Relaxed structures: Fm-3m CaO(100) on P63mc InN(10-10)

5 cells of CaO(100) on 3 of InN(10-10), with [011] along [1-210]; the film is strained by +4.5% and +1.3% in the plane and −1.1% along its normal. The learned potential PET-MAD placed the film on the substrate, for up to three pairs of terminations. DFT then relaxed up to 6 Å on each side of the interface, with the rest of the substrate held and the rest of the film rigid, and the same atoms of each slab alone.

The interface (40 Ca, 48 In, 48 N and 40 O atoms), relaxed in r2SCAN+rVV10:
176
Lattice="3.5404 0 0 0 17.1691 0 0 0 56" pbc="T T F"
N 1.769 3.538 7.366
N 1.769 9.261 7.366
N 1.769 14.984 7.366
In 1.768 5.551 7.655
In 1.768 11.274 7.655
In 1.768 16.997 7.655
In 0 2.881 8.297
In 0 8.604 8.297
In 0 14.327 8.297
N 3.539 0.724 8.381
N 3.539 6.447 8.381
N 3.539 12.17 8.381
N 3.54 3.559 10.414
N 3.54 9.282 10.414
N 3.54 15.005 10.414
In 3.539 5.714 10.482
In 3.539 11.437 10.482
In 3.539 17.16 10.482
N 1.769 0.715 11.442
In 1.77 2.888 11.432
N 1.769 6.438 11.442
In 1.77 8.611 11.432
N 1.769 12.161 11.442
In 1.77 14.334 11.432
In 1.77 0.011 13.487
N 1.77 3.566 13.487
In 1.77 5.734 13.487
N 1.77 9.289 13.487
In 1.77 11.457 13.487
N 1.77 15.012 13.487
N 0 0.705 14.509
In 0 2.872 14.509
N 0 6.428 14.509
In 0 8.595 14.509
N 0 12.151 14.509
In 0 14.318 14.509
In 0 0.011 16.553
N 0 3.566 16.553
In 0 5.734 16.553
N 0 9.289 16.553
In 0 11.457 16.553
N 0 15.012 16.553
N 1.77 0.705 17.575
In 1.77 2.872 17.575
N 1.77 6.428 17.575
In 1.77 8.595 17.575
N 1.77 12.151 17.575
In 1.77 14.318 17.575
In 1.77 0.011 19.619
N 1.77 3.566 19.619
In 1.77 5.734 19.619
N 1.77 9.289 19.619
In 1.77 11.457 19.619
N 1.77 15.012 19.619
N 0 0.705 20.642
In 0 2.872 20.642
N 0 6.428 20.642
In 0 8.595 20.642
N 0 12.151 20.642
In 0 14.318 20.642
In 0 0.011 22.686
N 0 3.566 22.686
In 0 5.734 22.686
N 0 9.289 22.686
In 0 11.457 22.686
N 0 15.012 22.686
N 1.77 0.705 23.708
In 1.77 2.872 23.708
N 1.77 6.428 23.708
In 1.77 8.595 23.708
N 1.77 12.151 23.708
In 1.77 14.318 23.708
In 1.768 0.003 25.705
In 1.723 11.407 25.75
N 1.784 15.015 25.735
N 1.804 3.6 25.784
In 1.753 5.781 25.772
N 1.783 9.236 25.788
N 3.538 0.775 26.628
N 3.486 12.094 26.737
In 0.016 14.233 26.688
In 0.04 2.918 26.805
N 3.518 6.409 26.816
In 0.019 8.596 26.859
In 3.521 17.122 28.575
N 0.066 15.015 28.676
In 3.449 5.642 28.873
N 0.085 9.427 28.931
In 3.358 11.632 28.882
N 0.121 3.419 29.016
N 1.74 0.344 29.713
In 1.856 14.504 29.702
In 1.925 2.437 29.823
N 1.668 6.423 29.78
In 1.886 8.513 29.756
N 1.567 12.391 29.81
Ca 0.5 17.054 31.804
O 2.092 15.154 31.857
O 2.166 1.946 32.032
Ca 0.515 6.638 32.008
O 2.167 8.568 31.97
Ca 0.496 13.291 32.112
Ca 0.471 10.246 32.167
Ca 0.391 3.518 32.291
O 2.235 5.046 32.351
O 2.318 11.77 32.437
O 0.45 17.05 34.26
Ca 2.205 1.607 34.416
Ca 2.214 15.3 34.353
O 0.434 3.294 34.53
O 0.463 6.785 34.462
Ca 2.227 8.462 34.453
O 0.468 10.121 34.507
O 0.465 13.643 34.464
Ca 2.219 5.096 34.552
Ca 2.238 11.871 34.576
O 2.224 1.596 36.836
Ca 0.453 3.313 36.836
O 2.224 5.03 36.836
Ca 0.453 6.747 36.836
O 2.224 8.464 36.836
Ca 0.453 10.181 36.836
O 2.224 11.898 36.836
Ca 0.453 13.615 36.836
O 2.224 15.332 36.836
Ca 0.453 17.049 36.836
Ca 2.224 1.596 39.205
O 0.453 3.313 39.205
Ca 2.224 5.03 39.205
O 0.453 6.747 39.205
Ca 2.224 8.464 39.205
O 0.453 10.181 39.205
Ca 2.224 11.898 39.205
O 0.453 13.615 39.205
Ca 2.224 15.332 39.205
O 0.453 17.049 39.205
O 2.224 1.596 41.574
Ca 0.453 3.313 41.574
O 2.224 5.03 41.574
Ca 0.453 6.747 41.574
O 2.224 8.464 41.574
Ca 0.453 10.181 41.574
O 2.224 11.898 41.574
Ca 0.453 13.615 41.574
O 2.224 15.332 41.574
Ca 0.453 17.049 41.574
Ca 2.224 1.596 43.943
O 0.453 3.313 43.943
Ca 2.224 5.03 43.943
O 0.453 6.747 43.943
Ca 2.224 8.464 43.943
O 0.453 10.181 43.943
Ca 2.224 11.898 43.943
O 0.453 13.615 43.943
Ca 2.224 15.332 43.943
O 0.453 17.049 43.943
O 2.221 1.596 46.3
Ca 0.455 3.313 46.306
O 2.221 5.029 46.3
Ca 0.455 6.747 46.306
O 2.221 8.463 46.3
Ca 0.455 10.181 46.306
O 2.221 11.897 46.3
Ca 0.455 13.614 46.306
O 2.221 15.331 46.3
Ca 0.455 17.048 46.306
Ca 2.224 1.594 48.63
O 0.452 3.31 48.607
Ca 2.224 5.028 48.63
O 0.452 6.744 48.607
Ca 2.224 8.461 48.63
O 0.452 10.178 48.607
Ca 2.224 11.895 48.63
O 0.452 13.611 48.607
Ca 2.224 15.329 48.63
O 0.452 17.045 48.607

The strained slab of Fm-3m CaO(100) alone (40 Ca and 40 O atoms), relaxed in r2SCAN+rVV10:
80
Lattice="3.5404 0 0 0 17.1691 0 0 0 30.24" pbc="T T F"
O 2.215 1.595 6.905
Ca 0.446 3.312 6.888
O 2.215 5.029 6.905
Ca 0.446 6.746 6.888
O 2.215 8.463 6.905
Ca 0.446 10.18 6.888
O 2.215 11.897 6.905
Ca 0.446 13.614 6.888
O 2.215 15.331 6.905
Ca 0.446 17.047 6.888
Ca 2.216 1.595 9.21
O 0.446 3.313 9.2
Ca 2.216 5.029 9.21
O 0.446 6.747 9.2
Ca 2.216 8.463 9.21
O 0.446 10.18 9.2
Ca 2.216 11.897 9.21
O 0.446 13.614 9.2
Ca 2.216 15.331 9.21
O 0.446 17.048 9.2
O 2.216 1.596 11.567
Ca 0.446 3.313 11.567
O 2.216 5.03 11.567
Ca 0.446 6.747 11.567
O 2.216 8.464 11.567
Ca 0.446 10.181 11.567
O 2.216 11.898 11.567
Ca 0.446 13.615 11.567
O 2.216 15.332 11.567
Ca 0.446 17.048 11.567
Ca 2.216 1.596 13.936
O 0.446 3.313 13.936
Ca 2.216 5.03 13.936
O 0.446 6.747 13.936
Ca 2.216 8.464 13.936
O 0.446 10.181 13.936
Ca 2.216 11.898 13.936
O 0.446 13.615 13.936
Ca 2.216 15.332 13.936
O 0.446 17.048 13.936
O 2.216 1.596 16.305
Ca 0.446 3.313 16.305
O 2.216 5.03 16.305
Ca 0.446 6.747 16.305
O 2.216 8.464 16.305
Ca 0.446 10.181 16.305
O 2.216 11.898 16.305
Ca 0.446 13.615 16.305
O 2.216 15.332 16.305
Ca 0.446 17.048 16.305
Ca 2.216 1.596 18.674
O 0.446 3.313 18.674
Ca 2.216 5.03 18.674
O 0.446 6.747 18.674
Ca 2.216 8.464 18.674
O 0.446 10.181 18.674
Ca 2.216 11.898 18.674
O 0.446 13.615 18.674
Ca 2.216 15.332 18.674
O 0.446 17.048 18.674
O 2.213 1.596 21.032
Ca 0.447 3.313 21.038
O 2.213 5.029 21.032
Ca 0.447 6.747 21.038
O 2.213 8.463 21.032
Ca 0.447 10.181 21.038
O 2.213 11.897 21.032
Ca 0.447 13.614 21.038
O 2.213 15.331 21.032
Ca 0.447 17.048 21.038
O 0.445 3.31 23.339
O 0.445 6.744 23.339
O 0.445 10.177 23.339
O 0.445 13.611 23.339
O 0.445 17.045 23.339
Ca 2.216 1.594 23.362
Ca 2.216 5.027 23.362
Ca 2.216 8.461 23.362
Ca 2.216 11.895 23.362
Ca 2.216 15.329 23.362
